Relaxed structures: Fm-3m BaF2(110) on Fd-3m ZnGa2O4(110)

2 cells of BaF2(110) on 1 of ZnGa2O4(110), with [001] along [1-10]; the film is strained by −4.4% and −4.4% in the plane and +4.2% along its normal. The learned potential PET-MAD placed the film on the substrate, for up to three pairs of terminations. DFT then relaxed up to 6 Å on each side of the interface, with the rest of the substrate held and the rest of the film rigid, and the same atoms of each slab alone.

The interface (18 Ba, 36 F, 28 Ga, 56 O and 14 Zn atoms), relaxed in r2SCAN+rVV10:
152
Lattice="5.8848 0 0 0 8.3223 0 0 0 53.76" pbc="T T F"
O 2.953 4.869 6.613
O 2.944 1.288 6.993
Ga 2.947 3.179 7.036
Zn 2.944 6.181 8.007
O 1.428 7.407 8.317
O 4.459 7.407 8.317
Ga 1.605 0.915 8.395
Ga 4.281 0.913 8.398
O 1.551 2.928 8.362
O 4.336 2.924 8.368
Zn 0 3.943 8.62
O 0.002 0.962 9.501
Ga 0.002 7.223 9.574
O 2.943 1.165 9.766
Ga 2.942 3.124 9.848
O 2.942 5.07 9.878
O 0.001 5.299 9.89
Zn 0 2.032 11.212
O 1.576 3.222 11.249
O 4.307 3.221 11.249
Ga 1.485 5.237 11.23
Ga 4.399 5.237 11.229
O 1.31 7.183 11.214
O 4.574 7.184 11.215
Zn 2.942 8.228 11.289
O 2.942 5.106 12.559
O 0 5.296 12.559
Ga 2.942 3.121 12.693
Ga 0 7.282 12.693
O 0 0.945 12.828
O 2.942 1.135 12.828
Ga 1.471 1.04 14.165
Ga 4.414 1.04 14.165
O 1.605 3.026 14.165
O 4.279 3.026 14.165
Zn 0 4.161 14.165
Zn 2.942 6.242 14.165
O 1.337 7.377 14.165
O 4.548 7.377 14.165
O 0 0.945 15.501
O 2.942 1.135 15.501
Ga 2.942 3.121 15.636
Ga 0 7.282 15.636
O 2.942 5.106 15.77
O 0 5.296 15.77
Zn 2.942 0 17.107
Zn 0 2.081 17.107
O 1.605 3.216 17.107
O 4.279 3.216 17.107
Ga 1.471 5.202 17.107
Ga 4.414 5.202 17.107
O 1.337 7.187 17.107
O 4.548 7.187 17.107
O 2.942 5.106 18.444
O 0 5.296 18.444
Ga 2.942 3.121 18.578
Ga 0 7.282 18.578
O 0 0.945 18.712
O 2.942 1.135 18.712
Ga 1.471 1.04 20.049
Ga 4.414 1.04 20.049
O 1.605 3.026 20.049
O 4.279 3.026 20.049
Zn 0 4.161 20.049
Zn 2.942 6.242 20.049
O 1.337 7.377 20.049
O 4.548 7.377 20.049
O 0 0.945 21.386
O 2.942 1.135 21.386
Ga 2.942 3.121 21.52
Ga 0 7.282 21.52
O 2.942 5.106 21.655
O 0 5.296 21.655
Zn 2.935 8.229 22.914
Zn 0.003 2.053 22.98
O 1.587 3.231 22.981
O 4.298 3.228 22.988
Ga 1.484 5.233 22.985
Ga 4.397 5.232 22.98
O 1.307 7.179 22.989
O 4.571 7.183 23.001
O 2.942 5.101 24.33
O 5.878 5.286 24.319
O 2.929 1.17 24.41
Ga 2.941 3.162 24.445
Ga 5.87 7.222 24.616
O 5.879 0.975 24.679
Zn 5.853 3.806 25.452
Ga 1.605 0.913 25.775
Ga 4.249 0.932 25.765
O 1.568 2.935 25.871
O 4.298 2.899 25.915
O 1.398 7.402 25.862
O 4.49 7.426 25.92
Zn 2.922 6.217 26.179
O 2.907 1.181 27.179
Ga 2.813 3.117 27.436
O 3.062 4.906 27.515
F 1.294 2.951 28.699
Ba 5.454 5.159 28.884
F 4.017 2.9 29.001
Ba 5.525 0.803 29.066
F 1.076 7.136 29.142
F 4.087 7.181 29.234
F 1.004 0.932 31.25
F 0.971 4.988 31.2
F 4.11 5.007 31.209
Ba 2.54 7.101 31.23
F 4.099 0.924 31.261
Ba 2.549 2.984 31.281
Ba 5.479 0.882 33.539
F 1.136 2.968 33.523
F 3.938 2.972 33.521
Ba 5.482 5.051 33.511
F 1.127 7.126 33.526
F 3.946 7.123 33.53
F 1.006 0.885 35.799
F 4.069 0.887 35.8
Ba 2.538 2.967 35.799
F 1.006 5.046 35.799
F 4.069 5.048 35.8
Ba 2.538 7.128 35.799
Ba 5.48 0.886 38.067
F 1.127 2.967 38.067
F 3.948 2.966 38.066
Ba 5.48 5.047 38.067
F 1.127 7.128 38.067
F 3.948 7.127 38.066
F 1.006 0.885 40.334
F 4.069 0.887 40.335
Ba 2.538 2.967 40.334
F 1.006 5.046 40.334
F 4.069 5.048 40.335
Ba 2.538 7.128 40.334
Ba 5.48 0.884 42.596
F 1.138 2.964 42.621
F 3.941 2.964 42.62
Ba 5.48 5.045 42.596
F 1.138 7.126 42.621
F 3.941 7.125 42.62
F 0.991 0.882 44.876
F 4.087 0.881 44.877
Ba 2.538 2.962 44.933
F 0.991 5.043 44.876
F 4.087 5.043 44.877
Ba 2.538 7.123 44.933
Ba 5.481 0.877 47.047
Ba 5.481 5.039 47.047
F 1.057 2.958 47.124
F 4.022 2.957 47.123
F 1.057 7.119 47.124
F 4.022 7.119 47.123

The strained slab of Fm-3m BaF2(110) alone (18 Ba and 36 F atoms), relaxed in r2SCAN+rVV10:
54
Lattice="5.8848 0 0 0 8.3223 0 0 0 32" pbc="T T F"
F 1.027 2.967 6.943
F 3.992 2.967 6.945
F 1.027 7.128 6.943
F 3.992 7.128 6.945
Ba 5.451 0.887 7.019
Ba 5.451 5.048 7.019
Ba 2.508 2.972 9.134
Ba 2.508 7.133 9.134
F 0.961 0.891 9.191
F 4.056 0.891 9.19
F 0.961 5.052 9.191
F 4.056 5.052 9.19
F 1.107 2.974 11.447
F 3.909 2.974 11.447
F 1.107 7.135 11.447
F 3.909 7.135 11.447
Ba 5.449 0.893 11.47
Ba 5.449 5.054 11.47
F 0.975 0.895 13.732
F 4.039 0.896 13.733
Ba 2.507 2.976 13.733
F 0.975 5.056 13.732
F 4.039 5.058 13.733
Ba 2.507 7.137 13.733
Ba 5.45 0.896 16
F 1.096 2.977 16.001
F 3.918 2.975 16
Ba 5.45 5.057 16
F 1.096 7.138 16.001
F 3.918 7.137 16
F 0.975 0.895 18.267
F 4.039 0.896 18.268
Ba 2.507 2.976 18.268
F 0.975 5.056 18.267
F 4.039 5.058 18.268
Ba 2.507 7.137 18.268
Ba 5.45 0.893 20.53
Ba 5.45 5.054 20.53
F 1.107 2.974 20.554
F 3.91 2.974 20.553
F 1.107 7.135 20.554
F 3.91 7.135 20.553
F 0.961 0.891 22.809
F 4.056 0.891 22.811
F 0.961 5.052 22.809
F 4.056 5.052 22.811
Ba 2.508 2.971 22.866
Ba 2.508 7.133 22.866
Ba 5.45 0.887 24.981
Ba 5.45 5.048 24.981
F 1.027 2.967 25.057
F 3.992 2.967 25.056
F 1.027 7.128 25.057
F 3.992 7.128 25.056
